Relaxed point defects in ZrCaCu2O4 (P2/c)

Each is one defect in a periodic cell, named by the atoms that it adds and removes. Nearby atoms may have rearranged, and its site needn't be the most stable one. Unless it was free, the lattice is the bulk crystal's, which may come from another functional.

Cu in place of one O atom (Ca8Cu17O31Zr8, charge -4, atomic moments summing to 0.7 μB), loosely relaxed in r2SCAN:
64
Lattice="4.17 -6.8966 5.5002 4.17 6.8966 5.5002 -3.766 0 11.0459" pbc="T T T"
Cu 0.738 1.342 3.595
Cu 1.654 -2.474 4.04
O 3.247 4.534 4.523
O 3.422 -2.487 4.592
Cu 1.854 -0.177 4.712
O 3.59 0.745 4.772
Cu 0.815 1.823 5.974
O -1.108 -0.792 6.38
O 4.869 2.459 6.454
Zr 3.8 -5.956 6.786
Cu 0.747 -0.622 6.773
Zr 3.482 0.908 6.829
Ca 3.526 4.325 6.836
Ca 3.835 -2.622 6.946
O 2.406 -4.459 7.295
O 2.234 2.416 7.327
O 2.414 -0.8 7.657
O -1.985 0.712 8.946
O 4.018 0.84 8.963
O 4.036 4.299 9.09
O 4.084 -2.298 9.279
Cu 5.767 0.913 9.497
Ca 2.595 -4.18 9.607
Cu 5.79 -3.393 9.553
Cu -0.303 -2.266 9.6
Cu -0.294 0.618 9.613
Ca 2.582 2.632 9.586
Zr 2.881 -0.831 9.692
Zr 3.186 6.078 9.733
O 1.429 -2.273 10.148
O 1.568 4.641 10.063
O 7.466 0.788 10.158
O 1.381 0.73 10.335
O -2.964 -0.759 11.633
O 3.203 -0.666 11.816
O 3.075 -4.452 11.94
O 3.042 2.428 11.902
Cu 4.812 2.392 12.334
Ca 1.683 4.312 12.334
Zr 1.859 -5.994 12.35
Ca 1.824 -2.559 12.395
Zr 1.72 0.885 12.425
Cu 4.882 -0.543 12.616
O 0.48 -4.479 12.781
O 0.461 2.384 12.863
Cu -1.466 2.19 13.048
O 0.463 -0.72 13.07
O 6.66 -0.591 13.163
Cu -1.826 -0.43 13.323
O 2.277 0.739 14.474
O 2.121 4.51 14.623
O 2.244 -2.366 14.651
Ca 0.927 -4.289 15.059
Cu 4.006 -2.157 15.058
Zr 0.856 -0.885 15.119
Cu 4.021 0.616 15.054
Zr 0.767 5.997 15.127
Ca 0.87 2.625 15.165
O 5.729 0.714 15.75
O 1.255 -4.455 17.213
O 1.216 -0.766 17.285
Cu 2.917 -0.625 17.862
Cu 2.849 2.376 17.993
O 4.606 -0.681 18.513

Cu in place of one Ca atom (Ca7Cu17O32Zr8, charge -1), loosely relaxed in r2SCAN:
64
Lattice="4.17 -6.8966 5.5002 4.17 6.8966 5.5002 -3.766 0 11.0459" pbc="T T T"
O -0.105 0.728 3.476
Cu 1.583 0.696 4.188
Cu 1.558 -2.338 4.255
O 3.413 4.488 4.588
O 3.316 -2.363 4.676
O 3.306 0.733 4.787
O -1.027 -0.697 6.217
Cu 2.455 -2.592 6.699
Cu 0.705 -0.688 6.803
Cu 0.706 2.351 6.809
Zr 3.76 -6.007 6.862
Zr 3.761 0.846 6.869
Ca 3.713 4.287 6.884
O 2.458 -4.464 7.256
O 2.44 2.384 7.322
O 2.41 -0.759 7.491
O 4.066 0.723 8.971
O -1.977 0.755 9.007
O 4.006 4.498 9.191
O 4.073 -2.383 9.417
Ca 2.8 -4.256 9.574
Zr 2.782 -0.919 9.614
Cu 5.771 0.671 9.644
Ca 2.715 2.585 9.616
Zr 2.713 6.032 9.623
Cu -0.268 -2.348 9.677
Cu -0.302 0.692 9.734
Cu 5.818 -2.362 9.762
O 1.471 -2.41 10.119
O 1.459 4.499 10.13
O 1.432 0.712 10.306
O 7.485 0.705 10.273
O 3.147 -0.712 11.736
O -2.904 -0.77 11.763
O 3.117 -4.491 11.899
O 3.119 2.379 11.892
Cu 4.872 -0.69 12.34
Cu -1.087 2.252 12.335
Cu 4.874 2.362 12.295
Zr 1.829 -5.983 12.407
Ca 1.859 -2.589 12.413
Cu -1.176 -0.686 12.366
Zr 1.823 0.862 12.398
Ca 1.891 4.3 12.405
O 0.552 -4.467 12.901
O 0.611 2.442 12.895
O 6.562 -0.735 13.033
O 0.51 -0.731 13.077
O 2.2 0.715 14.49
O 2.138 -2.419 14.711
O 2.174 4.487 14.685
Ca 0.817 -4.247 15.244
Cu 3.876 -2.349 15.208
Zr 0.863 -0.901 15.222
Cu 3.891 0.683 15.179
Ca 0.903 2.593 15.175
Zr 0.908 6.021 15.172
O 5.608 0.761 15.799
O 1.391 -0.541 17.18
O 1.363 -4.716 17.393
O 1.232 2.422 17.465
Cu 3.07 -0.599 17.835
Cu 2.981 2.358 17.913
O 4.73 -0.734 18.567

Cu in place of one Ca atom (Ca7Cu17O32Zr8, charge -2, atomic moments summing to 0.8 μB), loosely relaxed in r2SCAN:
64
Lattice="4.17 -6.8966 5.5002 4.17 6.8966 5.5002 -3.766 0 11.0459" pbc="T T T"
O -0.103 0.822 3.432
Cu 1.536 0.567 4.305
Cu 1.508 -2.164 4.385
O 3.342 -2.374 4.562
O 3.423 4.49 4.567
O 3.344 0.736 4.749
O -1.117 -0.707 6.347
Cu 0.806 -0.649 6.396
Cu 2.367 -2.554 6.778
Zr 3.71 0.819 6.847
Cu 0.69 2.293 6.755
Zr 3.713 -6.002 6.854
Ca 3.681 4.278 6.865
O 2.433 -4.428 7.228
O 2.413 2.375 7.294
O 2.386 -0.741 7.547
O 4.062 0.738 8.971
O -1.979 0.758 9.007
O 4.02 4.388 9.106
O 4.073 -2.404 9.44
Ca 2.757 -4.255 9.563
Zr 2.8 -0.912 9.622
Ca 2.666 2.594 9.589
Cu -0.289 -2.34 9.74
Cu 5.758 0.673 9.661
Zr 2.97 6.028 9.729
Cu 5.822 -2.366 9.767
Cu -0.322 0.686 9.787
O 1.463 -2.387 10.147
O 1.525 4.56 10.124
O 1.429 0.695 10.322
O 7.482 0.697 10.261
O -2.909 -0.772 11.775
O 3.189 -0.698 11.757
O 3.093 -4.518 11.89
O 3.089 2.406 11.868
Cu -1.159 -0.685 12.33
Cu -1.084 2.233 12.322
Cu 4.849 2.389 12.252
Zr 1.772 -6.003 12.379
Ca 1.898 -2.596 12.426
Cu 4.91 -0.681 12.4
Zr 1.845 0.857 12.405
Ca 1.821 4.308 12.397
O 0.535 -4.44 12.911
O 0.605 2.418 12.91
O 0.528 -0.737 13.058
O 6.606 -0.732 13.085
O 2.233 0.718 14.481
O 2.195 -2.412 14.718
O 2.174 4.476 14.684
Ca 0.84 -4.247 15.243
Cu 3.943 -2.293 15.187
Zr 0.868 -0.915 15.214
Cu 3.923 0.661 15.175
Ca 0.918 2.578 15.185
Zr 0.941 6.031 15.192
O 5.643 0.742 15.782
O 1.355 -0.581 17.199
O 1.364 -4.74 17.388
O 1.215 2.394 17.475
Cu 3.027 -0.615 17.87
Cu 2.967 2.348 17.919
O 4.679 -0.729 18.609

Cu in place of one Zr atom (Ca8Cu17O32Zr7, charge -3), loosely relaxed in r2SCAN:
64
Lattice="4.17 -6.8966 5.5002 4.17 6.8966 5.5002 -3.766 0 11.0459" pbc="T T T"
O -0.103 0.694 3.808
Cu 1.611 -2.352 4.139
Cu 1.598 0.716 4.351
O 3.361 -2.371 4.572
O 3.358 4.463 4.585
O 3.37 0.739 4.78
O -1.052 -0.755 6.28
Cu 3.695 -5.774 6.939
Ca 3.703 -2.675 6.88
Cu 0.676 -0.694 6.868
Zr 3.7 0.898 6.871
Cu 0.686 2.34 6.856
Ca 3.704 4.398 6.876
O 2.428 2.425 7.336
O 2.333 -4.339 7.452
O 2.383 -0.718 7.53
O -1.952 0.718 8.977
O 4.02 0.737 8.969
O 4.035 -2.369 9.192
O 4.043 4.467 9.169
Cu 5.792 0.71 9.396
Ca 2.788 -4.337 9.611
Cu -0.284 -2.367 9.631
Cu 5.786 -2.354 9.625
Zr 2.717 -0.895 9.625
Ca 2.75 2.624 9.634
Zr 2.771 6.058 9.57
Cu -0.27 0.679 9.658
O 7.496 0.677 9.919
O 1.456 -2.402 10.133
O 1.47 4.463 10.138
O 1.435 0.739 10.3
O -2.804 -0.854 11.673
O 3.112 -0.74 11.718
O 3.097 -4.501 11.95
O 3.082 2.374 11.908
Zr 1.82 -6.063 12.4
Ca 1.823 -2.626 12.4
Cu -1.145 -0.748 12.352
Cu 4.79 -0.743 12.441
Zr 1.814 0.873 12.398
Cu -1.197 2.409 12.369
Ca 1.811 4.294 12.39
Cu 4.808 2.449 12.459
O 0.551 -4.496 12.854
O 0.541 2.372 12.892
O 6.453 -0.837 13.117
O 0.527 -0.745 13.087
O 2.2 0.729 14.499
O 2.152 4.454 14.636
O 2.157 -2.418 14.677
Cu 3.904 0.677 15.148
Ca 0.829 -4.355 15.209
Cu 3.9 -2.36 15.162
Zr 0.912 -0.895 15.185
Ca 0.886 2.617 15.168
Zr 0.863 6.056 15.228
O 5.59 0.72 15.821
O 1.253 -0.723 17.275
O 1.276 -4.382 17.375
O 1.221 2.417 17.463
Cu 2.964 -0.688 17.921
Cu 2.967 2.34 17.926
O 4.692 -0.753 18.507

Cu in place of one Zr atom (Ca8Cu17O32Zr7, charge -2, atomic moments summing to 1 μB), loosely relaxed in r2SCAN:
64
Lattice="4.17 -6.8966 5.5002 4.17 6.8966 5.5002 -3.766 0 11.0459" pbc="T T T"
O -0.093 0.706 3.846
Cu 1.609 -2.353 4.127
Cu 1.614 0.715 4.353
O 3.356 -2.391 4.584
O 3.358 4.484 4.591
O 3.379 0.748 4.784
O -1.051 -0.748 6.278
Cu 3.7 -6 6.882
Ca 3.699 -2.702 6.877
Cu 0.674 -0.68 6.89
Zr 3.703 0.894 6.876
Cu 0.68 2.342 6.874
Ca 3.697 4.39 6.873
O 2.427 2.426 7.342
O 2.445 -4.54 7.377
O 2.387 -0.736 7.537
O -1.953 0.722 8.979
O 4.019 0.745 8.972
O 4.034 -2.391 9.173
O 4.035 4.482 9.16
Cu 5.785 0.719 9.396
Ca 2.782 -4.34 9.608
Cu 5.781 -2.354 9.63
Zr 2.749 -0.889 9.638
Ca 2.748 2.624 9.647
Zr 2.784 6.075 9.6
Cu -0.276 -2.341 9.651
Cu -0.267 0.669 9.659
O 7.494 0.702 9.891
O 1.472 -2.399 10.118
O 1.471 4.488 10.119
O 1.439 0.728 10.308
O -2.954 -0.653 11.748
O 3.162 -0.732 11.74
O 3.096 -4.49 11.944
O 3.122 2.374 11.943
Zr 1.816 -6.038 12.396
Ca 1.82 -2.612 12.4
Cu -1.245 -0.622 12.384
Cu 4.879 -0.622 12.418
Zr 1.817 0.876 12.399
Cu -1.26 2.268 12.414
Cu 4.89 2.27 12.396
Ca 1.813 4.295 12.394
O 0.546 -4.486 12.86
O 0.51 2.373 12.86
O 0.472 -0.73 13.064
O 6.588 -0.646 13.056
O 2.189 0.723 14.492
O 2.152 -2.403 14.687
O 2.156 4.483 14.668
Cu 3.895 0.67 15.144
Ca 0.846 -4.341 15.2
Cu 3.9 -2.341 15.152
Zr 0.878 -0.89 15.169
Ca 0.882 2.624 15.159
Zr 0.851 6.073 15.21
O 5.583 0.725 15.818
O 1.25 -0.742 17.268
O 1.186 -4.545 17.431
O 1.215 2.424 17.461
Cu 2.964 -0.681 17.914
Cu 2.962 2.342 17.926
O 4.69 -0.745 18.522

Zr in place of one O atom (Ca8Cu16O31Zr9, charge +2), loosely relaxed in r2SCAN:
64
Lattice="4.17 -6.8966 5.5002 4.17 6.8966 5.5002 -3.766 0 11.0459" pbc="T T T"
O -0.017 0.748 3.465
Cu 1.759 -2.346 3.992
Cu 1.693 0.634 4.094
O 3.219 4.538 4.619
O 3.394 0.624 4.774
O -0.951 -0.656 6.203
Ca 3.781 -2.649 6.698
Cu 0.863 2.264 6.74
Zr 3.739 -6.008 6.841
Zr 3.86 0.767 6.912
Ca 3.693 4.263 6.888
Cu 0.756 -0.706 7.008
O 2.51 -4.435 7.379
O 2.557 2.27 7.35
O 2.602 -0.887 7.495
Cu -0.204 -1.697 8.942
O -2.009 0.694 8.942
O 4.043 0.603 9.028
O 4.156 4.502 9.139
Cu -0.235 0.627 9.496
Ca 2.759 -4.403 9.64
Zr 2.387 -0.784 9.574
Zr 2.874 6.012 9.638
Cu 5.747 0.562 9.7
Ca 2.928 2.599 9.657
O 1.591 4.488 10.151
O 7.485 0.741 10.266
O 1.445 0.878 10.311
Cu 5.404 -2.428 10.464
O 1.853 -2.517 10.703
Ca -0.335 -2.567 11.518
O -2.889 -0.735 11.775
O 3.171 -0.538 11.761
O 3.206 -4.592 11.989
O 3.169 2.42 11.974
Cu 4.995 -0.502 12.201
Zr 3.075 -2.547 12.288
Cu -1.171 2.364 12.342
Zr 1.78 -6.104 12.385
Zr 1.799 0.993 12.412
Cu 4.91 2.435 12.47
Ca 1.957 4.305 12.453
O 0.551 -4.466 12.705
Cu -1.356 -0.247 12.725
O 0.546 2.516 12.887
O 0.455 -0.694 12.96
O 6.613 -0.687 13.046
O 2.396 -2.367 14.28
O 2.204 0.765 14.474
O 2.208 4.469 14.939
Ca 1.001 -4.316 15.013
Zr 0.942 -0.864 15.028
Cu 4.044 -2.34 15.102
Cu 3.908 0.68 15.152
Ca 0.751 2.619 15.178
Zr 0.798 5.963 15.188
O -0.25 -2.454 15.469
O 5.63 0.692 15.769
O 1.381 -0.833 17.115
O 1.277 -4.514 17.324
O 1.307 2.351 17.452
Cu 3.065 -0.752 17.782
Cu 2.981 1.867 17.986
O 4.715 -0.816 18.549

Zr in place of one O atom (Ca8Cu16O31Zr9, charge +4), loosely relaxed in r2SCAN:
64
Lattice="4.17 -6.8966 5.5002 4.17 6.8966 5.5002 -3.766 0 11.0459" pbc="T T T"
O 1.044 -0.67 1.377
Zr 2.001 -0.906 3.279
O 3.191 -2.281 4.384
Cu 0.886 1.126 4.451
Cu 1.521 -3.445 4.568
O 3.103 0.482 4.649
O 3.321 4.554 4.665
O -1.054 -0.721 6.283
Cu 0.631 2.397 6.706
Zr 3.72 -5.978 6.806
Zr 3.533 0.851 6.797
Ca 3.685 -2.588 6.894
Cu 0.658 -0.605 6.905
Ca 3.7 4.293 6.905
O 2.413 -4.508 7.337
O 2.341 2.437 7.289
O 2.349 -0.733 7.585
O 4.07 0.759 8.924
O -2.012 0.716 8.974
O 3.997 -2.447 9.19
O 4.466 4.795 9.196
Ca 2.483 -4.169 9.607
Cu -0.303 0.641 9.635
Ca 2.679 2.527 9.588
Cu 5.732 -2.446 9.72
Zr 2.844 -0.863 9.693
Cu 5.749 0.873 9.672
Zr 2.747 6.038 9.714
Cu -0.373 -2.198 9.76
O 1.387 -2.245 10.139
O 1.583 4.471 10.06
O 1.399 0.723 10.299
O 7.506 0.676 10.309
Cu -0.939 -0.546 11.618
O 3.135 -0.71 11.81
O 3.028 -4.409 11.876
O 3.108 2.341 11.874
Cu 4.889 2.289 12.182
Cu -1.199 2.367 12.323
Zr 1.839 -5.963 12.385
Ca 1.686 -2.567 12.402
Zr 1.77 0.89 12.378
Ca 1.896 4.257 12.394
Cu 4.85 -0.611 12.527
O 0.456 -4.538 12.836
O 0.533 2.427 12.84
O 6.622 -0.619 13.146
O 0.264 -0.69 13.228
O 2.203 0.754 14.501
O 2.204 -2.449 14.686
O 2.086 4.499 14.716
Zr 0.767 6.001 14.953
Ca 0.851 -4.287 15.113
Cu 3.973 -2.292 15.118
Cu 3.921 0.602 15.144
Ca 0.749 2.601 15.135
Zr 1.148 -0.85 15.243
O 5.644 0.715 15.77
O 1.206 -0.73 17.286
O 1.211 -4.463 17.391
O 1.119 2.317 17.405
Cu 2.941 -0.687 17.854
Cu 2.865 2.303 17.908
O 4.649 -0.766 18.481

Zr in place of one O atom (Ca8Cu16O31Zr9, charge +6), loosely relaxed in r2SCAN:
64
Lattice="4.17 -6.8966 5.5002 4.17 6.8966 5.5002 -3.766 0 11.0459" pbc="T T T"
O -0.235 0.655 3.43
Cu 1.474 0.66 4.174
Cu 1.551 -2.356 4.325
O 3.323 -2.428 4.516
O 3.215 0.738 4.775
O 2.938 4.509 4.811
O -1.042 -0.638 6.291
Cu 0.761 1.6 6.479
Ca 3.528 -2.626 6.735
Zr 3.663 0.884 6.849
Zr 3.583 -6.012 6.864
Cu 0.671 -0.705 6.931
O 2.408 2.731 7.117
Ca 4.386 4.243 7.205
O 2.296 -4.5 7.364
O 2.386 -0.778 7.597
O 3.95 0.845 8.946
O -2.091 0.615 8.994
O 3.978 4.463 9.407
Ca 2.511 -4.408 9.65
Cu 5.682 0.817 9.591
Ca 2.571 2.659 9.615
Zr 2.655 5.963 9.637
Zr 2.605 -0.657 9.682
Cu -0.399 0.531 9.722
Cu -0.293 -2.322 9.751
O 1.538 -2.341 10.036
O 7.38 0.703 10.283
O 1.377 4.524 10.269
O 1.329 0.71 10.393
O 3.856 -1.121 11.288
O 3.919 -3.772 11.415
Zr 5.522 -2.542 11.642
O -2.921 -0.665 11.784
O 2.983 2.321 11.932
Cu -1.14 -0.652 12.252
Zr 1.548 -6.279 12.434
Ca 2.039 -2.55 12.358
Cu 4.73 2.309 12.382
Zr 1.496 1.079 12.509
Cu -1.393 2.511 12.483
Ca 1.955 4.293 12.539
O 0.79 -4.452 12.695
Cu 4.611 -0.083 12.774
O 6.41 -1.069 12.966
O 0.546 -0.743 12.95
O 0.342 2.607 13.002
O 2.091 0.794 14.48
O 2.127 -2.355 14.666
O 2.061 4.5 14.899
Ca 0.866 -4.286 15.084
Zr 0.795 -0.896 15.102
Cu 3.817 0.676 15.087
Cu 3.834 -2.278 15.217
Ca 0.827 2.602 15.304
Zr 0.798 6.047 15.273
O 5.497 0.655 15.847
O 1.126 -0.738 17.228
O 1.082 -4.507 17.436
O 1.373 2.229 17.511
Cu 3.172 2.27 17.792
Cu 2.815 -0.784 17.875
O 4.501 -0.859 18.601
Cu 2.743 -2.536 19.561

Zr in place of one O atom (Ca8Cu16O31Zr9, charge -2), loosely relaxed in r2SCAN:
64
Lattice="4.17 -6.8966 5.5002 4.17 6.8966 5.5002 -3.766 0 11.0459" pbc="T T T"
Zr 1.959 -0.967 3.087
Cu 1.064 1.148 4.108
Cu 1.584 -3.319 4.53
O 3.346 0.493 4.562
O 3.253 4.587 4.577
Cu 0.805 -0.264 6.111
Cu 0.854 2.243 6.214
O -1.169 -0.769 6.373
O 4.757 2.361 6.357
Zr 3.309 0.902 6.774
Zr 3.81 -5.885 6.899
Ca 3.523 -2.584 6.878
Ca 3.439 4.305 6.853
O 2.164 -0.738 7.526
O 2.495 -4.57 7.616
O 2.283 2.467 7.577
O 4.021 0.676 8.834
O -1.999 0.766 9.028
O 4.416 4.786 8.967
O 4.019 -2.292 9.13
Zr 2.814 -0.821 9.588
Cu 5.708 -3.365 9.681
Cu -0.301 0.741 9.692
Ca 2.974 2.567 9.718
Ca 2.78 -4.142 9.787
Cu -0.333 -2.347 9.754
Cu 5.702 1.222 9.815
Zr 2.877 6.088 9.767
O 1.662 4.47 10.06
O 1.417 -2.319 10.18
O 1.414 0.816 10.308
O 7.598 0.612 10.4
Cu -0.854 -0.73 11.572
O 3.152 -0.668 11.762
Cu 5.028 2.345 11.981
O 3.044 -4.442 12.12
O -2.74 -0.855 12.08
O 3.054 2.413 12.084
Ca 1.772 -2.557 12.447
Zr 1.739 0.95 12.392
Ca 1.709 4.273 12.415
Zr 1.831 -5.975 12.451
Cu 4.844 -0.488 12.528
O 0.376 -4.528 12.811
O 0.363 2.355 12.85
O 0.364 -0.714 13.129
O 6.592 -0.566 13.193
Cu -1.596 2.085 13.163
O 2.27 0.753 14.501
O 2.25 -2.464 14.712
O 2.116 4.418 14.718
Ca 0.715 -4.283 15.111
Cu 4.046 -2.34 15.086
Cu 4.02 0.666 15.085
Ca 0.658 2.577 15.139
Zr 0.809 5.973 15.182
O -0.51 -2.181 15.339
Zr 1.152 -0.814 15.308
O 5.725 0.782 15.785
O 1.152 -4.33 17.3
O 1.175 -0.742 17.346
Cu 2.883 -0.637 17.982
Cu 2.74 2.319 17.957
O 4.586 -0.724 18.648

Zr in place of one O atom (Ca8Cu16O31Zr9, charge +3, atomic moments summing to 0.8 μB), loosely relaxed in r2SCAN:
64
Lattice="4.17 -6.8966 5.5002 4.17 6.8966 5.5002 -3.766 0 11.0459" pbc="T T T"
Zr 1.99 -0.823 3.3
O 3.204 -2.201 4.337
Cu 1.54 -3.448 4.444
Cu 0.885 1.214 4.462
O 3.139 0.517 4.651
O 3.312 4.528 4.664
O -1.082 -0.732 6.278
Cu 0.655 2.401 6.747
Zr 3.734 -5.975 6.825
Zr 3.535 0.837 6.815
Ca 3.612 -2.61 6.866
Cu 0.634 -0.616 6.876
Ca 3.71 4.295 6.915
O 2.365 2.438 7.337
O 2.439 -4.556 7.412
O 2.315 -0.758 7.564
O 4.068 0.674 8.885
O -2.018 0.721 8.977
O 3.983 -2.459 9.175
O 4.467 4.905 9.195
Ca 2.476 -4.18 9.628
Cu -0.296 0.702 9.626
Ca 2.831 2.52 9.636
Cu 5.715 -2.48 9.729
Zr 2.836 -0.867 9.677
Cu 5.745 1.036 9.736
Zr 2.73 6.036 9.701
Cu -0.385 -2.218 9.76
O 1.603 4.432 10.045
O 1.373 -2.255 10.145
O 7.552 0.612 10.349
O 1.419 0.752 10.278
Cu -0.934 -0.526 11.614
O 3.133 -0.714 11.795
O 3.047 -4.414 11.902
O 3.101 2.331 11.942
Cu 4.958 2.283 12.044
Cu -1.226 2.388 12.317
Zr 1.843 -5.968 12.392
Ca 1.701 -2.565 12.406
O -2.699 -0.672 12.425
Zr 1.766 0.897 12.369
Ca 1.888 4.241 12.388
Cu 4.85 -0.621 12.504
O 0.458 -4.539 12.82
O 0.504 2.424 12.844
O 6.615 -0.637 13.135
O 0.276 -0.68 13.218
O 2.201 0.752 14.495
O 2.207 -2.474 14.692
O 2.076 4.486 14.713
Zr 0.752 5.993 14.961
Ca 0.764 -4.287 15.108
Cu 3.986 -2.373 15.115
Cu 3.912 0.601 15.143
Ca 0.746 2.582 15.143
Zr 1.157 -0.858 15.257
O 5.628 0.714 15.78
O 1.194 -0.761 17.299
O 1.193 -4.433 17.367
O 1.112 2.316 17.41
Cu 2.928 -0.729 17.858
Cu 2.846 2.31 17.953
O 4.639 -0.771 18.483

Zr in place of one O atom (Ca8Cu16O31Zr9, charge +5, atomic moments summing to 0.6 μB), loosely relaxed in r2SCAN:
64
Lattice="4.17 -6.8966 5.5002 4.17 6.8966 5.5002 -3.766 0 11.0459" pbc="T T T"
O -0.224 0.64 3.402
Cu 1.479 0.671 4.145
Cu 1.551 -2.356 4.3
O 3.326 -2.424 4.515
O 3.213 0.738 4.751
O 3.045 4.51 4.875
O -1.037 -0.649 6.269
Cu 0.817 1.622 6.505
Ca 3.553 -2.62 6.748
Zr 3.61 -6.009 6.831
Zr 3.662 0.901 6.822
Cu 0.672 -0.729 6.913
O 2.408 2.733 7.106
Ca 4.327 4.251 7.153
O 2.31 -4.513 7.354
O 2.386 -0.765 7.572
Cu 5.983 -2.392 8.834
O 3.96 0.845 8.923
O -2.063 0.602 8.983
O 3.975 4.468 9.377
Cu 5.699 0.704 9.526
Ca 2.62 -4.389 9.638
Ca 2.57 2.647 9.594
Zr 2.642 5.967 9.613
Cu -0.268 -2.338 9.693
Zr 2.686 -0.713 9.665
Cu -0.354 0.483 9.686
O 1.558 -2.359 10.009
O 1.378 4.521 10.244
O 7.385 0.692 10.257
O 1.378 0.658 10.367
O 3.801 -1.106 11.395
O 3.871 -3.781 11.533
Zr 5.456 -2.509 11.6
O -2.906 -0.665 11.765
O 3 2.328 11.905
Cu -1.139 -0.655 12.264
Zr 1.561 -6.283 12.438
Ca 1.989 -2.553 12.353
Cu 4.739 2.321 12.39
Zr 1.527 1.063 12.486
Ca 1.942 4.285 12.508
Cu -1.393 2.602 12.577
O 0.772 -4.468 12.725
O 6.414 -1.077 12.95
Cu 4.619 -0.086 12.879
O 0.546 -0.737 12.964
O 0.381 2.583 12.977
O 2.111 0.799 14.475
O 2.123 -2.356 14.661
O 2.083 4.492 14.863
Ca 0.884 -4.296 15.103
Zr 0.802 -0.887 15.113
Cu 3.839 0.74 15.101
Cu 3.833 -2.269 15.205
Ca 0.776 2.62 15.269
Zr 0.782 6.004 15.255
O 5.532 0.699 15.839
O 1.139 -0.713 17.217
O 1.1 -4.51 17.435
O 1.368 2.25 17.481
Cu 3.163 2.27 17.793
Cu 2.795 -0.838 17.97
O 4.522 -0.861 18.6

Zr in place of one O atom (Ca8Cu16O31Zr9, charge -1, atomic moments summing to 0.7 μB), loosely relaxed in r2SCAN:
64
Lattice="4.17 -6.8966 5.5002 4.17 6.8966 5.5002 -3.766 0 11.0459" pbc="T T T"
Zr 1.971 -0.862 3.192
Cu 1.077 1.247 4.19
O 3.246 -2.139 4.308
Cu 1.559 -3.333 4.476
O 3.383 0.532 4.594
O 3.257 4.541 4.606
Cu 0.815 -0.273 6.11
O -1.159 -0.775 6.369
Cu 0.758 2.298 6.423
O 4.81 2.342 6.373
Zr 3.382 0.855 6.769
Zr 3.802 -5.894 6.862
Ca 3.53 -2.601 6.858
Ca 3.544 4.309 6.869
O 2.469 -4.57 7.549
O 2.185 -0.75 7.524
O 2.332 2.469 7.469
O 4.016 0.652 8.827
O -2.008 0.748 9.029
O 4.437 4.864 8.993
O 3.994 -2.353 9.147
Zr 2.804 -0.841 9.595
Ca 2.676 -4.164 9.733
Cu 5.691 -3.24 9.661
Cu -0.307 0.718 9.69
Ca 2.948 2.535 9.688
Cu -0.359 -2.31 9.773
Cu 5.701 1.241 9.757
Zr 2.842 6.067 9.769
O 1.658 4.448 10.049
O 1.396 -2.313 10.173
O 1.416 0.794 10.285
O 7.565 0.615 10.38
Cu -0.882 -0.714 11.636
O 3.15 -0.677 11.759
O 3.03 -4.448 12.039
Cu 5.01 2.342 11.958
O 3.054 2.399 12.039
O -2.754 -0.808 12.106
Zr 1.827 -6 12.45
Ca 1.771 -2.558 12.433
Zr 1.737 0.945 12.375
Ca 1.728 4.259 12.412
Cu 4.845 -0.512 12.53
O 0.416 -4.533 12.818
O 0.362 2.342 12.856
O 0.35 -0.709 13.163
O 6.599 -0.571 13.196
Cu -1.599 2.106 13.198
O 2.27 0.752 14.48
O 2.252 -2.47 14.698
O 2.102 4.439 14.72
Ca 0.711 -4.28 15.109
Cu 4.044 -2.34 15.076
Cu 4.001 0.633 15.083
Ca 0.715 2.574 15.146
Zr 0.787 5.972 15.17
Zr 1.185 -0.823 15.303
O 5.698 0.756 15.789
O 1.159 -4.345 17.298
O 1.193 -0.761 17.345
Cu 2.903 -0.669 17.968
Cu 2.781 2.324 17.996
O 4.598 -0.74 18.64

Zr in place of one Ca atom (Ca7Cu16O32Zr9, charge +2), loosely relaxed in r2SCAN:
64
Lattice="4.17 -6.8966 5.5002 4.17 6.8966 5.5002 -3.766 0 11.0459" pbc="T T T"
O -0.09 0.767 3.448
Cu 1.614 0.675 4.131
Cu 1.583 -2.343 4.252
O 3.343 4.513 4.602
O 3.328 -2.42 4.812
O 3.331 0.682 4.796
O -1.026 -0.733 6.226
Cu 0.709 -0.798 6.812
Zr 3.709 -6.023 6.876
Zr 3.69 -2.591 6.876
Zr 3.701 0.892 6.875
Cu 0.675 2.325 6.891
Ca 3.699 4.302 6.876
O 2.475 -4.264 7.282
O 2.422 2.368 7.357
O 2.436 -0.909 7.455
O 4.062 -2.425 8.938
O -1.985 0.733 9.005
O 4.061 0.68 8.958
O 4.043 4.512 9.155
Cu 5.802 -2.338 9.514
Cu -0.265 -2.346 9.637
Cu -0.269 0.675 9.637
Cu 5.775 0.674 9.629
Ca 2.762 2.61 9.645
Zr 2.751 6.025 9.649
Ca 2.75 -4.305 9.657
Zr 2.74 -0.872 9.666
O 1.495 -2.407 10.089
O 1.471 4.51 10.092
O 1.448 0.7 10.28
O 7.48 0.77 10.309
O 3.142 -0.758 11.71
O -2.919 -0.645 11.78
O 3.103 -4.498 11.922
O 3.113 2.371 11.943
Cu 4.876 2.479 12.337
Zr 1.823 -6.018 12.399
Ca 1.815 -2.622 12.397
Cu -1.209 -0.664 12.427
Cu 4.848 -0.663 12.361
Zr 1.814 0.878 12.395
Ca 1.819 4.293 12.398
Cu -1.239 2.478 12.45
O 0.534 -4.5 12.876
O 0.523 2.376 12.855
O 6.554 -0.639 13.018
O 0.491 -0.753 13.093
O 2.181 0.7 14.514
O 2.122 -2.414 14.71
O 2.146 4.511 14.709
Ca 0.869 -4.309 15.144
Zr 0.894 -0.866 15.142
Cu 3.879 -2.345 15.176
Cu 3.893 0.678 15.17
Ca 0.862 2.609 15.16
Zr 0.863 6.026 15.151
O 5.61 0.738 15.797
O 1.195 -0.916 17.347
O 1.214 2.369 17.446
O 1.159 -4.262 17.517
Cu 2.961 2.328 17.91
Cu 2.925 -0.794 17.979
O 4.658 -0.728 18.57
